Relaxed structures: Fm-3m Au(111) on Fm-3m Pt(111)

12 cells of Au(111) on 13 of Pt(111), with [1-21] along [3-41]; the film is strained by −0.4% and −0.4% in the plane and +0.6% along its normal. The learned potential PET-MAD placed the film on the substrate, for up to three pairs of terminations. DFT then relaxed up to 6 Å on each side of the interface, with the rest of the substrate held and the rest of the film rigid, and the same atoms of each slab alone.

The interface (Au60Pt78), relaxed in r2SCAN+rVV10:
138
Lattice="-2.7828 9.6397 0 -6.9569 -7.2298 0 0 0 38.4" pbc="T T F"
Pt -6.955 -4.012 7.49
Pt -4.172 -4.012 7.49
Pt -8.346 -1.602 7.49
Pt -5.564 -1.602 7.49
Pt -2.781 -1.602 7.49
Pt -6.955 0.808 7.49
Pt -4.172 0.808 7.49
Pt -1.389 0.808 7.49
Pt -8.346 3.218 7.49
Pt -5.564 3.218 7.49
Pt -2.781 3.218 7.49
Pt -4.172 5.628 7.49
Pt -2.781 8.038 7.49
Pt -6.956 -5.623 9.781
Pt -5.565 -3.213 9.781
Pt -6.956 -0.803 9.781
Pt -4.173 -0.803 9.781
Pt -1.391 -0.803 9.781
Pt -8.347 1.607 9.781
Pt -5.565 1.607 9.781
Pt -2.782 1.607 9.781
Pt -6.956 4.017 9.781
Pt -4.173 4.017 9.781
Pt -1.39 4.017 9.781
Pt -5.565 6.427 9.781
Pt -2.782 6.427 9.781
Pt -5.566 -4.82 12.033
Pt -6.957 -2.41 12.033
Pt -4.174 -2.41 12.033
Pt -8.348 0 12.033
Pt -5.566 0 12.033
Pt -2.783 0 12.033
Pt 0 0 12.033
Pt -6.957 2.41 12.033
Pt -4.174 2.41 12.033
Pt -1.391 2.41 12.033
Pt -5.566 4.82 12.033
Pt -2.783 4.82 12.033
Pt -4.174 7.23 12.033
Pt -6.96 -4.006 14.273
Pt -4.182 -3.998 14.285
Pt -8.356 -1.587 14.284
Pt -5.581 -1.6 14.281
Pt -2.793 -1.589 14.271
Pt -6.957 0.812 14.281
Pt -4.181 0.817 14.259
Pt -1.386 0.817 14.258
Pt -8.337 3.221 14.279
Pt -5.566 3.24 14.271
Pt -2.79 3.242 14.261
Pt -4.182 5.658 14.279
Pt -2.778 8.049 14.282
Pt -6.944 -5.61 16.515
Pt -5.584 -3.188 16.549
Pt -4.211 -0.763 16.511
Pt -1.401 -0.771 16.506
Pt -2.785 1.65 16.47
Pt -5.571 1.66 16.507
Pt -6.949 4.063 16.544
Pt -4.17 4.09 16.516
Pt -1.391 4.055 16.517
Pt -5.588 6.485 16.542
Pt -6.977 -0.767 16.554
Pt -8.341 1.635 16.551
Pt -2.787 6.479 16.556
Pt -2.829 0.056 18.741
Pt -4.15 2.493 18.748
Pt -6.93 -2.374 18.836
Pt -4.218 -2.34 18.842
Pt -0.056 0.01 18.808
Pt -5.578 0.123 18.803
Pt -1.38 2.419 18.752
Pt -6.96 2.507 18.828
Pt -2.731 4.846 18.818
Pt -5.55 4.887 18.844
Pt -4.226 7.257 18.829
Pt -5.577 -4.801 18.852
Pt -8.354 0.057 18.866
Au -8.032 -1.548 21.209
Au -7.175 1.189 21.214
Au -6.572 4.04 21.245
Au -3.011 7.815 21.207
Au -6.518 -6.242 21.264
Au -5.866 -3.499 21.25
Au -2.995 -2.724 21.252
Au -5.077 -0.815 21.268
Au -2.295 0.129 21.344
Au -4.468 1.996 21.342
Au -1.766 2.938 21.331
Au -3.868 4.884 21.261
Au -5.385 -5.133 23.624
Au -7.475 -3.113 23.624
Au -4.679 -2.342 23.627
Au -1.88 -1.54 23.631
Au -6.784 -0.338 23.599
Au -8.853 1.685 23.597
Au -6.105 2.473 23.63
Au -5.397 5.293 23.622
Au -2.607 6.113 23.591
Au -3.996 0.459 23.669
Au -1.196 1.296 23.666
Au -3.316 3.303 23.664
Au -7.007 -4.742 25.989
Au -4.224 -3.938 25.989
Au -6.312 -1.93 25.989
Au -3.529 -1.127 25.989
Au -0.746 -0.324 25.989
Au -8.399 0.078 25.989
Au -5.616 0.881 25.989
Au -2.833 1.685 25.989
Au -7.703 2.89 25.989
Au -4.92 3.693 25.989
Au -2.137 4.496 25.989
Au -4.224 6.505 25.989
Au -6.538 -6.349 28.375
Au -5.842 -3.538 28.375
Au -3.059 -2.734 28.375
Au -7.929 -1.529 28.375
Au -5.147 -0.726 28.375
Au -2.364 0.077 28.375
Au -7.234 1.282 28.375
Au -4.451 2.086 28.375
Au -1.668 2.889 28.375
Au -6.538 4.094 28.375
Au -3.755 4.897 28.375
Au -3.059 7.709 28.375
Au -5.379 -5.146 30.82
Au -7.466 -3.138 30.82
Au -4.683 -2.334 30.82
Au -1.9 -1.531 30.82
Au -6.77 -0.326 30.82
Au -3.987 0.477 30.82
Au -1.204 1.28 30.82
Au -8.857 1.682 30.82
Au -6.074 2.485 30.82
Au -3.292 3.289 30.82
Au -5.379 5.297 30.82
Au -2.596 6.1 30.82

The strained slab of Fm-3m Au(111) alone (Au60), relaxed in r2SCAN+rVV10:
60
Lattice="-2.7828 9.6397 0 -6.9569 -7.2298 0 0 0 23.04" pbc="T T F"
Au -6.591 -6.354 6.77
Au -5.896 -3.543 6.77
Au -3.113 -2.739 6.77
Au -7.983 -1.534 6.771
Au -5.2 -0.731 6.77
Au -2.417 0.073 6.771
Au -7.287 1.277 6.77
Au -4.505 2.081 6.771
Au -1.722 2.884 6.771
Au -6.592 4.089 6.77
Au -3.809 4.892 6.771
Au -3.113 7.704 6.771
Au -5.409 -5.152 9.173
Au -7.496 -3.143 9.173
Au -4.713 -2.34 9.173
Au -1.931 -1.537 9.173
Au -6.8 -0.332 9.173
Au -4.018 0.472 9.173
Au -1.235 1.275 9.173
Au -8.887 1.676 9.173
Au -6.105 2.48 9.173
Au -3.322 3.283 9.173
Au -5.409 5.291 9.173
Au -2.626 6.094 9.173
Au -7.005 -4.753 11.526
Au -4.222 -3.95 11.526
Au -6.309 -1.941 11.526
Au -3.526 -1.138 11.526
Au -0.744 -0.335 11.526
Au -8.396 0.067 11.526
Au -5.613 0.87 11.526
Au -2.831 1.673 11.526
Au -7.7 2.878 11.526
Au -4.918 3.682 11.526
Au -2.135 4.485 11.526
Au -4.222 6.493 11.526
Au -6.535 -6.361 13.912
Au -5.84 -3.549 13.912
Au -3.057 -2.746 13.912
Au -7.927 -1.541 13.912
Au -5.144 -0.737 13.912
Au -2.361 0.066 13.912
Au -7.231 1.271 13.912
Au -4.448 2.074 13.912
Au -1.666 2.878 13.912
Au -6.535 4.082 13.912
Au -3.753 4.886 13.912
Au -3.057 7.697 13.912
Au -5.376 -5.157 16.356
Au -7.463 -3.149 16.356
Au -4.68 -2.346 16.356
Au -1.898 -1.542 16.356
Au -6.768 -0.337 16.356
Au -3.985 0.466 16.356
Au -1.202 1.269 16.356
Au -8.854 1.671 16.356
Au -6.072 2.474 16.356
Au -3.289 3.277 16.356
Au -5.376 5.286 16.356
Au -2.593 6.089 16.356
